Relaxed structures: amorphous Hf44Y35Ti21 oxide

A learned potential made each cell by melting and quenching, and DFT then relaxed it at 0 K.

A cell of the glass, with its volume free (Hf15O62Ti7Y12), relaxed in r2SCAN+rVV10:
96
Lattice="10.6944 0 0 0 10.6944 0 0 0 10.6944" pbc="T T T"
O 2.375 10.177 0
Ti 5.422 0.059 0.189
O 10.522 0.785 0.162
O 4.126 6.541 0.181
O 3.818 3.497 0.427
Y 8.406 4.746 0.497
Y 8.689 10.169 0.494
Y 1.587 3.942 0.936
Hf 10.657 7.367 0.971
Y 3.196 8.342 1.305
Y 5.032 4.949 1.426
O 6.541 7.029 1.412
O 6.681 9.873 1.548
Hf 1.251 0.123 1.552
O 4.988 1.176 1.576
O 8.445 1.489 1.738
O 1.83 1.972 1.831
O 9.396 6.024 1.922
O 9.078 8.515 1.89
O 6.97 4.143 1.982
O 1.215 6.049 2.089
O 1 8.777 2.069
O 10.386 3.564 2.564
Ti 6.842 8.332 2.673
O 3.008 10.462 2.667
Hf 3.558 1.941 2.835
O 3.073 4.009 2.77
Y 6.691 0.947 3.035
Ti 9.556 1.982 3.024
O 10.522 0.4 3.066
O 4.983 8.407 3.249
Hf 10.48 5.374 3.514
O 4.877 5.626 3.57
O 5.319 2.679 3.774
Y 9.878 9.147 3.861
O 7.696 9.77 3.855
Y 6.716 4.322 4.148
O 8.238 2.185 4.297
Ti 3.072 5.079 4.277
O 7.248 7.263 4.285
Y 3.48 9.892 4.724
O 5.404 0.348 4.777
O 3.041 1.52 4.763
O 1.27 4.714 4.779
O 8.896 4.767 4.796
O 10.304 7.11 4.819
O 2.979 6.961 5.048
Hf 5.14 7.159 4.96
O 1.277 9.476 5.361
O 3.773 4.056 5.519
O 0.132 1.723 5.769
Hf 4.945 2.07 5.818
O 9.26 10.244 5.889
Hf 8.404 6.373 6.017
O 4.995 8.782 6.01
Y 6.976 9.787 5.965
O 6.286 5.88 6.058
Y 1.842 3.071 6.296
O 6.482 3.33 6.264
Y 8.844 2.991 6.407
Hf 1.188 7.36 6.372
Ti 0.199 10.667 6.385
O 7.988 8.051 7.048
O 6.295 0.84 7.112
O 3.563 2.089 7.291
O 10.147 6.415 7.314
O 1.767 5.725 7.448
O 8.152 4.952 7.507
O 0.091 8.779 7.547
O 0.069 3.547 7.674
O 2.545 8.159 7.853
Hf 6.097 4.977 7.974
O 0.805 0.439 8.142
O 8.684 1.835 8.357
O 4.054 4.603 8.429
O 5.145 6.873 8.402
Hf 9.267 7.882 8.629
Ti 6.824 1.557 8.674
Ti 0.207 5.117 8.705
O 6.088 3.159 9.021
Hf 3.135 6.418 8.954
Hf 1.456 9.327 9.142
Hf 10.646 2.001 9.278
Hf 3.815 2.741 9.267
O 4.791 0.978 9.459
O 1.852 2.504 9.613
O 1.648 5.19 9.808
O 7.702 8.502 9.752
O 6.781 5.532 9.892
O 9.807 6.348 9.901
O 7.106 0.489 10.12
Hf 6.033 7.448 10.147
O 10.316 8.946 10.094
O 10.192 3.775 10.221
O 1.804 7.642 10.321
O 4.794 9.05 10.609

A cell of the glass, with its volume free (Hf15O64Ti8Y12), relaxed in r2SCAN+rVV10:
99
Lattice="10.8224 0 0 0 10.8224 0 0 0 10.8224" pbc="T T T"
O 6.431 6.194 0.032
O 8.051 4.003 0.125
Ti 4.385 6.872 0.087
O 4.554 0.116 0.211
Hf 5.927 4.013 0.307
O 1.801 3.977 0.442
O 7.83 0.035 0.457
O 2.006 0.858 0.527
Hf 8.42 1.915 0.574
O 10.365 10.047 0.575
O 0.695 7.566 0.775
O 10.364 2.215 1.245
O 4.49 2.912 1.184
O 4.444 5.447 1.2
O 3.796 8.159 1.226
Y 8.223 6.014 1.411
O 10.382 5.382 1.488
Hf 3.099 4.13 1.96
Y 0.552 0.365 2.138
Y 3.885 1.007 2.064
O 9.247 7.816 2.126
O 6.663 4.571 2.307
O 7.899 1.685 2.636
O 1.8 5.521 2.835
Hf 0.466 7.171 2.756
O 5.253 10.174 2.805
O 2.27 2.561 2.94
Hf 3.927 8.747 3.081
O 2.459 10.282 3.081
Y 0.269 3.753 3.208
Ti 5.801 5.359 3.666
O 7.632 6.586 3.676
O 4.943 7.031 3.71
O 5.016 1.726 3.839
O 10.58 9.044 3.781
O 10.505 1.458 3.867
O 4.18 4.465 3.917
Ti 8.834 8.265 3.878
O 2.162 7.849 4
Ti 8.787 1.889 4.148
O 10.252 6.183 4.16
O 7.456 9.343 4.195
O 9.056 3.744 4.3
Hf 6.063 0.208 4.527
Y 2.8 5.965 4.959
Y 1.434 9.757 5.086
Y 3.588 2.574 5.187
O 1.432 4.029 5.238
Hf 8.652 5.497 5.194
O 4.825 9.451 5.274
O 7.878 0.906 5.401
O 6.547 5.237 5.449
Y 6.276 7.759 5.513
O 2.106 1.053 5.626
O 8.612 7.538 5.881
O 5.285 0.923 6.35
O 4.431 6.637 6.395
O 10.686 0.021 6.587
O 4.677 3.509 6.838
O 0.397 8.232 6.795
Ti 1.011 1.565 6.973
O 10.275 2.614 6.958
O 9.72 5.366 6.984
O 2.015 5.88 7.007
O 2.576 9.501 7.036
Hf 0.765 4.401 7.14
Hf 4.691 10.029 7.347
Hf 5.429 5.256 7.458
O 6.291 8.627 7.521
Y 8.645 0.853 7.591
O 7.411 2.697 7.61
Hf 9.667 7.346 7.744
O 1.9 2.939 7.874
Ti 0.603 9.73 7.924
O 7.333 5.887 7.972
Hf 5.567 2.166 8.236
Y 2.677 7.471 8.288
O 6.536 0.206 8.55
O 3.928 0.897 8.493
O 9.73 9.383 8.605
O 1.211 0.637 8.658
Y 8.658 4.03 8.752
O 4.853 6.66 8.96
O 0.343 6.873 9.024
O 4.032 9.124 9.083
O 5.387 4.046 9.182
Hf 6.763 7.526 9.25
O 0.004 4.334 9.286
O 9.331 1.903 9.526
O 1.389 9.142 9.577
O 8.797 7.393 9.775
Hf 2.935 10.633 9.844
Y 0.711 2.346 10.135
O 2.709 6.378 10.254
O 6.457 2.057 10.4
Ti 6.294 10.673 10.419
Ti 10.463 8.629 10.452
O 6.238 8.844 10.57
Hf 0.826 5.663 10.656

A cell of the glass, with its volume free (Hf16O64Ti7Y12), relaxed in r2SCAN+rVV10:
99
Lattice="10.7601 0 0 0 10.7601 0 0 0 10.7601" pbc="T T T"
Hf 10.727 8.031 0.636
O 7.617 4.48 0.703
O 2.511 1.444 0.845
O 6.593 1.829 0.94
O 1.573 3.812 0.953
Hf 7.441 8.755 1.027
Y 8.606 2.578 1.1
Hf 3.546 3.328 1.4
O 3.835 5.387 1.353
O 1.752 7.295 1.362
O 8.965 7.424 1.418
O 6.328 6.709 1.453
O 3.347 9.934 1.475
O 9.939 4.453 1.938
O 8.597 10.31 1.915
O 0.001 1.961 2.064
O 4.569 1.855 2.377
Y 8.173 5.65 2.433
O 0.224 9.009 2.402
O 6.278 9.231 2.539
Ti 0.625 3.669 2.646
Ti 4.957 6.044 2.578
Ti 3.149 0.728 2.706
Hf 2.326 8.685 2.678
Y 6.41 0.67 2.798
O 5.975 4.294 2.802
Hf 10.266 0.099 2.897
O 2.401 2.669 3.253
O 3.987 7.485 3.287
O 8.299 1.893 3.403
O 1.622 10.706 3.432
O 4.168 10.406 3.889
O 1.582 4.942 4.041
O 4.133 5.083 4.167
O 10.358 3.436 4.358
O 7.92 4.602 4.409
O 6.347 6.426 4.444
O 9.842 6.432 4.478
Ti 5.885 4.27 4.586
O 1.941 8.216 4.589
Y 5.81 8.732 4.625
O 10.022 10.404 4.79
Ti 8.658 2.892 4.87
O 6.646 0.268 5.045
O 4.777 2.731 4.98
Hf 2.808 3.356 5.168
Ti 0.194 5.058 5.324
Hf 3.107 6.561 5.276
Y 10.677 8.314 5.345
O 8.071 8.404 5.265
Hf 8.057 6.409 5.608
Y 2.939 10.076 5.745
O 2.424 1.51 5.912
O 6.972 3.169 6.02
O 4.205 7.963 6.025
Y 8.372 10.515 6.246
O 1.21 6.386 6.281
O 9.268 2.003 6.399
Hf 5.572 1.483 6.477
O 1.16 3.778 6.473
O 3.684 4.912 6.538
O 9.448 4.97 6.617
O 1.258 9.483 6.939
O 4.747 10.443 6.881
Y 0.646 1.712 7.239
O 7.151 6.706 7.349
O 9.872 7.785 7.45
O 6.975 1.038 7.941
O 4.595 2.488 7.881
Y 8.318 3.503 7.977
O 7.655 9.333 7.978
O 9.963 10.736 7.998
Y 0.375 5.364 8.321
Hf 4.202 4.39 8.453
Ti 8.268 7.596 8.511
Hf 0.316 9.07 8.6
Y 5.513 9.392 8.721
O 6.381 4.039 8.898
O 10.661 3.228 8.995
O 1.723 1.082 9.127
O 2.393 4.975 9.089
O 8.679 5.789 9.225
Hf 8.527 0.165 9.447
O 4.855 6.028 9.467
O 3.536 8.75 9.545
O 0.737 7.172 9.596
O 4.676 0.442 9.708
O 8.078 2.183 9.715
Hf 5.941 2.026 9.803
O 6.939 7.717 9.928
O 9.364 8.896 9.949
Hf 6.777 5.661 10.148
Y 2.944 6.731 10.321
Hf 2.907 10.548 10.319
O 4.38 3.264 10.387
O 6.938 10.213 10.445
O 1.045 9.586 10.466
Hf 0.795 2.17 10.552
O 9.977 0.988 10.68

A cell of the glass, with its volume free (Hf15O62Ti7Y12), relaxed in r2SCAN+rVV10:
96
Lattice="10.6149 0 0 0 10.6149 0 0 0 10.6149" pbc="T T T"
O 9.671 5.924 0.068
O 5.538 7.331 0.077
O 7.256 9.122 0.093
O 2.326 1.852 0.263
O 0.222 0.332 0.464
O 10.543 3.14 0.584
Y 0.763 7.161 0.736
Y 2.587 10.194 0.75
O 4.872 0.006 0.891
Hf 5.751 5.438 0.914
Y 8.823 4.28 1.161
Y 8.873 10.25 1.21
Y 5.97 1.974 1.296
O 4.402 3.792 1.263
O 3.583 8.114 1.298
O 7.522 6.362 1.43
Hf 5.556 8.848 1.471
O 9.396 8.103 1.701
Y 0.89 2.029 2.181
O 6.861 4.006 2.334
O 1.451 8.692 2.31
O 7.51 0.964 2.496
O 4.573 6 2.522
O 1.45 6.025 2.631
O 2.371 0.465 2.83
O 7.094 8.603 2.848
O 9.285 5.518 3.109
Hf 2.934 7.24 3.135
O 10.164 0.369 3.157
O 4.789 2.156 3.173
Ti 8.664 7.313 3.169
Hf 3.998 4.077 3.329
O 9.859 3.026 3.428
O 2.026 3.495 3.38
O 4.681 9.313 3.458
Hf 1.028 9.824 3.895
Hf 8.579 1.382 4.108
Hf 4.017 0.646 4.162
Hf 0.44 4.616 4.158
Hf 7.303 4.679 4.212
O 9.991 8.027 4.239
O 3.147 5.607 4.612
O 7.307 6.858 4.667
O 5.389 4.575 4.802
O 2.111 8.21 4.803
Hf 6.298 8.761 4.767
O 7.882 10.116 4.838
O 7.523 2.842 4.965
O 2.363 0.11 5.263
O 8.767 5.057 5.545
O 4.756 7.594 5.623
O 3.901 2.196 5.67
O 0.652 5.996 5.662
O 5.223 10.458 5.686
Ti 0.513 7.745 5.816
O 0.595 3.479 5.925
O 0.117 9.763 5.859
Ti 4.423 5.831 5.965
O 9.216 1.125 6.117
Ti 8.925 9.891 6.375
Y 1.886 1.759 6.696
O 7.236 8.55 6.744
Y 3.413 9.17 6.651
Y 9.039 3.278 6.752
Hf 8.181 6.467 6.967
O 9.683 7.96 7.1
Hf 5.117 1.463 7.171
O 6.33 5.395 7.231
O 3.355 5.716 7.389
O 1.602 7.979 7.429
O 3.541 0.52 7.766
O 7.015 2.654 7.808
Y 1.072 5.214 7.788
O 9.477 5.229 7.903
O 6.337 0.237 8.321
O 0.936 0.414 8.304
O 4.719 8.528 8.309
O 8.826 10.177 8.292
O 1.595 3.162 8.499
O 4.639 2.964 8.552
Hf 0.331 9.159 8.571
O 9.462 2.27 8.686
Ti 6.043 4.2 8.656
Hf 6.598 8.876 8.713
Ti 7.936 1.234 8.821
O 7.669 7.093 8.925
Y 3.601 7.153 9.539
Hf 0.529 1.853 9.732
O 4.787 5.224 9.687
O 1.932 5.719 9.909
O 1.843 8.675 9.911
Y 3.117 3.75 10.032
O 9.852 8.411 10.019
O 6.964 4.1 10.293
O 7.765 1.305 10.569
Ti 8.45 7.268 10.614

A cell of the glass, with its volume free (Hf15O62Ti7Y12), relaxed in r2SCAN+rVV10:
96
Lattice="10.5796 0 0 0 10.5796 0 0 0 10.5796" pbc="T T T"
Ti 2.541 8.517 0.234
O 2.258 2.097 0.344
Hf 0.076 5.691 0.304
O 1.287 7.311 0.45
O 7.828 9.857 0.437
Hf 5.938 8.958 0.504
O 4.204 7.716 0.723
O 4.654 0.017 0.879
Hf 5.763 3.461 0.94
O 7.653 2.74 1.018
O 3.845 4.662 1.135
O 10.26 9.51 1.054
Hf 1.13 0.502 1.169
O 9.978 1.69 1.337
O 6.709 7.215 1.481
O 8.992 5.827 1.647
O 0.634 4.317 1.688
Hf 2.429 3.371 1.921
O 2.332 9.515 1.854
O 4.609 2.391 2.307
O 6.359 4.716 2.474
Y 4.637 6.339 2.541
O 6.238 9.66 2.464
Y 8.807 10.447 2.5
Y 9.08 3.544 2.582
Ti 4.934 0.447 2.689
O 1.906 1.579 2.76
O 2.467 7.042 3.216
Y 7.905 6.718 3.357
O 0.247 9.992 3.461
Hf 1.986 9.076 3.808
O 6.269 1.038 3.885
O 9.523 1.676 3.944
O 2.043 4.123 3.929
O 8.398 8.767 3.96
O 3.984 10.049 4.027
O 5.728 7.393 4.166
Y 5.762 3.202 4.299
Ti 1.41 5.96 4.305
O 7.87 3.422 4.402
O 4.46 5.104 4.452
O 10.113 5.48 4.488
Y 1.009 1.893 4.706
Y 6.389 9.436 4.758
O 0.898 7.834 5.068
O 3.722 2.205 5.214
O 7.477 5.824 5.34
O 1.76 10.483 5.39
Y 9.914 9.417 5.636
Hf 8.451 1.995 5.727
Hf 5.622 6.199 5.848
Hf 3.267 4.075 5.945
O 2.344 5.906 5.852
Hf 3.6 0.36 5.986
O 7.952 10.514 6.036
O 1.391 3.282 6.419
Hf 9.202 5.409 6.364
O 10.244 1.095 6.481
O 5.348 4.243 6.501
O 3.399 8.7 6.502
O 6.607 1.98 6.655
O 9.198 7.492 6.696
O 5.32 10.236 6.655
O 6.42 8.041 6.775
O 8.803 3.548 6.97
Y 1.564 7.483 7.272
O 0.283 5.568 7.589
O 4.659 6.566 7.649
O 2.797 0.942 7.748
O 0.477 9.289 7.655
Hf 6.905 0.252 7.83
Ti 4.623 8.453 7.8
Ti 7.832 7.635 7.937
O 3.111 4.219 7.998
Hf 0.793 0.605 8.092
O 7.733 5.767 8.061
Y 6.709 3.657 8.161
Ti 1.214 4.052 8.153
O 8.272 9.438 8.41
O 7.767 1.719 8.937
O 0.352 2.59 8.885
O 3.088 7.886 8.994
O 5.37 9.86 9.084
O 10.075 0.418 9.644
Y 3.798 5.672 9.59
O 6.633 7.655 9.557
Y 3.82 1.067 9.719
O 5.285 2.608 9.708
O 1.618 5.008 9.789
O 9.274 7.323 9.889
O 1.997 10.189 10.017
Hf 9.231 2.334 10.113
O 9.159 4.432 10.07
O 6.042 4.99 10.107
Ti 9.293 9.284 10.12
Hf 7.634 6.143 10.558

A cell of the glass, with its volume free (Hf15O64Ti8Y12), relaxed in r2SCAN+rVV10:
99
Lattice="10.7218 0 0 0 10.7218 0 0 0 10.7218" pbc="T T T"
O 8.263 1.248 0.106
O 0.308 3.776 0.154
O 8.505 3.695 0.562
O 6.196 6.837 0.551
O 10.239 8.46 0.561
O 7.371 9.286 0.638
O 3.199 1.117 0.855
O 5.896 1.943 0.885
O 0.858 6.198 1.044
Hf 4.18 3.051 1.17
Y 9.347 10.324 1.212
Ti 10.093 5.04 1.286
Hf 4.429 6.173 1.421
Hf 1.364 8.272 1.375
O 5.732 4.471 1.494
Y 5.451 10.534 1.481
O 3.113 4.657 1.797
O 1.129 10.291 1.886
Hf 7.617 2.387 1.983
O 8.592 5.704 2.202
O 3.078 7.46 2.334
Y 7.447 7.554 2.276
Ti 2.485 0.598 2.514
O 9.533 1.636 2.524
O 7.082 0.651 2.823
O 0.026 4.501 2.92
O 4.09 2.086 2.955
O 5.993 9.049 3.006
O 3.698 10.053 2.957
O 0.597 7.666 3.246
O 8.769 9.151 3.238
Y 1.815 5.718 3.354
O 5.115 6.662 3.363
O 7.416 3.476 3.726
O 1.703 1.853 3.783
Ti 4.368 8.43 3.935
Hf 10.458 1.427 4.305
Y 9.087 5.009 4.322
O 7.375 6.529 4.406
O 0.487 10.235 4.432
O 3.643 4.694 4.503
Hf 5.834 5.103 4.528
Hf 7.17 10.044 4.46
Hf 10.153 8.496 4.614
Hf 3.54 2.493 4.829
O 2.989 8.606 5.094
O 8.675 0.857 5.253
O 5.379 3.167 5.347
O 10.006 3.149 5.4
O 5.634 8.887 5.405
O 6.197 0.742 5.52
O 9.901 6.658 5.451
Hf 7.299 2.438 5.615
O 1.58 5.692 5.563
O 3.428 0.701 5.726
O 8.401 9.057 5.875
O 7.394 4.638 6.077
Hf 1.907 10.078 6.059
O 5.197 5.936 6.244
Ti 3.266 5.282 6.36
O 0.514 0.928 6.467
O 2.452 3.3 6.486
Y 7.425 7.126 6.644
O 0.406 8.737 6.583
Y 5.062 10.381 7.032
Hf 0.395 2.928 7.131
Hf 0.515 6.639 7.108
Y 9.29 10.522 7.359
O 6.891 2.691 7.535
O 2.698 6.593 7.555
Ti 6.144 4.443 7.71
O 4.222 4.357 7.813
O 9.334 6.922 7.883
O 2.874 9.79 7.867
O 0.57 4.73 8.011
O 7.146 10.719 8.134
O 9.537 2.167 8.229
O 5.874 8.34 8.274
O 4.366 1.426 8.434
Ti 3.288 2.812 8.362
O 6.976 5.823 8.548
O 1.571 2.118 8.66
Y 3.687 7.951 8.964
O 8.826 9.132 9.083
O 0.822 7.231 9.158
Y 6.455 1.665 9.44
Ti 6.914 9.322 9.472
O 6.084 3.821 9.585
Ti 9.79 7.537 9.594
Y 2.189 0.212 9.82
Y 1.764 5.192 9.967
O 5.4 10.302 10.002
O 3.277 3.434 10.093
Hf 9.904 2.278 10.164
O 0.079 0.549 10.347
O 9.04 6.096 10.447
O 3.59 6.341 10.354
Hf 7.163 5.201 10.567
O 2.616 8.973 10.634
